Relaxed structures: P6/mmm HfB2(10-11) on P63/mmc AlTi4N3(0001)

5 cells of HfB2(10-11) on 9 of AlTi4N3(0001), with [4-51-3] along [11-20]; the film is strained by +1.3% and −1.2% in the plane and +0.2% along its normal. The learned potential PET-MAD placed the film on the substrate, for up to three pairs of terminations. DFT then relaxed up to 6 Å on each side of the interface, with the rest of the substrate held and the rest of the film rigid, and the same atoms of each slab alone.

The interface (9 Al, 60 B, 30 Hf, 27 N and 36 Ti atoms), relaxed in r2SCAN+rVV10:
162
Lattice="8.9354 0 0 -4.4677 7.7383 0 0 0 35.84" pbc="T T F"
Al 1.485 0.855 6.59
Al 4.464 0.855 6.59
Al 7.442 0.855 6.59
Al -0.004 3.435 6.59
Al 2.974 3.435 6.59
Al 5.953 3.435 6.59
Al -1.493 6.014 6.59
Al 1.485 6.014 6.59
Al 4.464 6.014 6.59
Ti 1.485 2.578 8.812
Ti 4.463 2.578 8.812
Ti 7.442 2.578 8.812
Ti -0.004 5.157 8.812
Ti 2.974 5.157 8.812
Ti 5.953 5.157 8.812
Ti -1.494 7.737 8.812
Ti 1.485 7.737 8.812
Ti 4.463 7.737 8.812
N -0.004 1.719 9.964
N 2.975 1.719 9.964
N 5.953 1.719 9.964
N -1.493 4.298 9.964
N 1.486 4.298 9.964
N 4.464 4.298 9.964
N -2.982 6.878 9.964
N -0.004 6.878 9.964
N 2.975 6.878 9.964
Ti 1.482 0.859 11.16
Ti 4.461 0.859 11.16
Ti 7.439 0.859 11.16
Ti -0.007 3.438 11.16
Ti 2.972 3.438 11.16
Ti 5.95 3.438 11.16
Ti -1.496 6.018 11.16
Ti 1.482 6.018 11.16
Ti 4.461 6.018 11.16
N 2.979 0.006 12.402
N 8.933 0.002 12.397
N 1.475 2.586 12.397
N 4.467 2.578 12.399
N 7.43 2.572 12.4
N -0.007 5.173 12.401
N 2.973 5.164 12.405
N 5.944 5.158 12.396
N 1.486 7.727 12.409
Ti -1.493 4.275 13.64
Ti -0.021 1.747 13.66
Ti 2.956 1.716 13.653
Ti 5.954 1.713 13.681
Ti 1.502 4.311 13.662
Ti 4.457 4.301 13.652
Ti -2.955 6.881 13.656
Ti -0.01 6.904 13.681
Ti 2.971 6.869 13.688
N 1.491 0.865 14.823
N 7.429 0.831 14.88
N 4.456 0.853 14.881
N 5.96 3.393 14.876
N -0.035 3.475 14.852
N 2.93 3.464 14.861
N 1.547 6.022 14.894
N 4.509 6.009 14.864
N -1.503 6.061 14.866
Ti 4.409 2.613 15.931
Ti 0 5.243 15.897
Ti -4.394 7.728 15.932
Ti 1.397 2.573 15.95
Ti 5.994 5.086 15.952
Ti 7.421 2.524 16.082
Ti 1.468 7.667 16.117
Ti 2.935 0.129 16.16
Ti 3.118 5.16 16.161
B 4.707 4.039 17.922
B 1.173 0.906 17.954
B -0.571 7.047 18.042
B 1.988 5.556 18.098
B 7.387 2.411 18.26
Hf 5.115 1.518 18.47
Hf 2.449 3.052 18.469
Hf -0.318 4.543 18.494
Hf -2.992 6.204 18.468
Hf 3.272 7.719 18.474
B 2.783 0.564 18.699
B 0.117 2.158 18.677
B 6.328 3.729 18.661
B 3.619 5.242 18.713
B 0.996 6.818 18.737
B 6.019 0.049 20.228
B 3.35 1.584 20.186
B 0.678 3.131 20.203
B -2.042 4.704 20.196
B 4.221 6.241 20.192
Hf 1.034 0.686 20.522
Hf 4.598 3.784 20.517
Hf 1.914 5.323 20.542
Hf -0.759 6.868 20.535
Hf 7.285 2.24 20.573
B 4.967 1.315 20.912
B 2.288 2.852 20.903
B -0.399 4.408 20.898
B -3.087 5.959 20.903
B 3.176 7.509 20.912
B 8.208 0.734 22.348
B 5.52 2.287 22.347
B 2.85 3.832 22.337
B 0.162 5.379 22.347
B -2.519 6.934 22.336
Hf 3.205 1.365 22.685
Hf 0.531 2.914 22.69
Hf -2.158 4.467 22.687
Hf 4.101 6.006 22.685
Hf 1.419 7.556 22.695
B 0.89 0.448 23.048
B 7.145 1.996 23.048
B 4.464 3.544 23.048
B 1.784 5.091 23.048
B -0.897 6.639 23.048
B 1.456 1.429 24.479
B -1.224 2.977 24.479
B 5.03 4.525 24.479
B 2.35 6.072 24.479
B -0.331 7.62 24.479
Hf 8.069 0.504 24.825
Hf 5.388 2.051 24.825
Hf 2.708 3.599 24.825
Hf 0.027 5.147 24.825
Hf -2.654 6.694 24.825
B 3.075 1.137 25.175
B 0.394 2.685 25.175
B -2.286 4.233 25.175
B 3.968 5.78 25.175
B 1.288 7.328 25.175
B 6.319 0.566 26.627
B 3.638 2.113 26.627
B 0.957 3.661 26.627
B -1.723 5.209 26.627
B 4.531 6.756 26.627
Hf 1.325 1.203 26.928
Hf -1.356 2.751 26.928
Hf 4.899 4.299 26.928
Hf 2.218 5.846 26.928
Hf -0.462 7.394 26.928
B 7.95 0.294 27.309
B 5.269 1.842 27.309
B 2.588 3.39 27.309
B -0.092 4.938 27.309
B -2.773 6.485 27.309
B -0.402 1.302 28.85
B 5.853 2.849 28.85
B 3.172 4.397 28.85
B 0.492 5.945 28.85
B -2.189 7.492 28.85
Hf 6.213 0.378 29.064
Hf 3.532 1.926 29.064
Hf 0.851 3.474 29.064
Hf -1.829 5.021 29.064
Hf 4.425 6.569 29.064
B 1.257 1.078 29.321
B -1.424 2.626 29.321
B 4.831 4.173 29.321
B 2.151 5.721 29.321
B -0.53 7.269 29.321

The strained slab of P6/mmm HfB2(10-11) alone (60 B and 30 Hf atoms), relaxed in r2SCAN+rVV10:
90
Lattice="8.9354 0 0 -4.4677 7.7383 0 0 0 25.6" pbc="T T F"
B 1.085 0.81 7.213
B 7.34 2.358 7.213
B 4.66 3.905 7.213
B 1.979 5.453 7.213
B -0.702 7 7.213
Hf 5.081 1.54 7.449
Hf 2.4 3.087 7.449
Hf -0.28 4.635 7.449
Hf -2.961 6.183 7.449
Hf 3.294 7.73 7.449
B 2.742 0.584 7.727
B 0.061 2.132 7.727
B 6.316 3.68 7.727
B 3.636 5.227 7.727
B 0.955 6.775 7.727
B 6.01 0.053 9.213
B 3.329 1.601 9.213
B 0.648 3.148 9.213
B -2.032 4.696 9.213
B 4.222 6.244 9.213
Hf 1.014 0.686 9.617
Hf 7.269 2.234 9.617
Hf 4.588 3.782 9.617
Hf 1.908 5.329 9.617
Hf -0.773 6.877 9.617
B 4.954 1.32 9.922
B 2.273 2.867 9.922
B -0.407 4.415 9.922
B -3.088 5.963 9.922
B 3.167 7.51 9.922
B 8.197 0.746 11.383
B 5.516 2.293 11.383
B 2.835 3.841 11.383
B 0.155 5.389 11.383
B -2.526 6.936 11.383
Hf 3.204 1.385 11.727
Hf 0.524 2.933 11.727
Hf -2.157 4.48 11.727
Hf 4.098 6.028 11.727
Hf 1.417 7.576 11.727
B 0.882 0.458 12.087
B 7.137 2.006 12.087
B 4.457 3.553 12.087
B 1.776 5.101 12.087
B -0.905 6.649 12.087
B 1.448 1.439 13.519
B -1.232 2.987 13.519
B 5.023 4.534 13.519
B 2.342 6.082 13.519
B -0.339 7.63 13.519
Hf 8.061 0.513 13.865
Hf 5.381 2.061 13.865
Hf 2.7 3.609 13.865
Hf 0.019 5.156 13.865
Hf -2.661 6.704 13.865
B 3.067 1.147 14.215
B 0.387 2.695 14.215
B -2.294 4.242 14.215
B 3.961 5.79 14.215
B 1.28 7.338 14.215
B 6.311 0.575 15.667
B 3.63 2.123 15.667
B 0.949 3.67 15.667
B -1.731 5.218 15.667
B 4.524 6.766 15.667
Hf 1.317 1.213 15.968
Hf -1.364 2.761 15.968
Hf 4.891 4.308 15.968
Hf 2.211 5.856 15.968
Hf -0.47 7.404 15.968
B 7.942 0.304 16.349
B 5.261 1.852 16.349
B 2.58 3.399 16.349
B -0.1 4.947 16.349
B -2.781 6.495 16.349
B -0.41 1.311 17.89
B 5.845 2.859 17.89
B 3.164 4.407 17.89
B 0.484 5.954 17.89
B -2.197 7.502 17.89
Hf 6.205 0.388 18.104
Hf 3.524 1.935 18.104
Hf 0.844 3.483 18.104
Hf -1.837 5.031 18.104
Hf 4.418 6.578 18.104
B 1.249 1.088 18.361
B -1.431 2.635 18.361
B 4.823 4.183 18.361
B 2.143 5.731 18.361
B -0.538 7.278 18.361
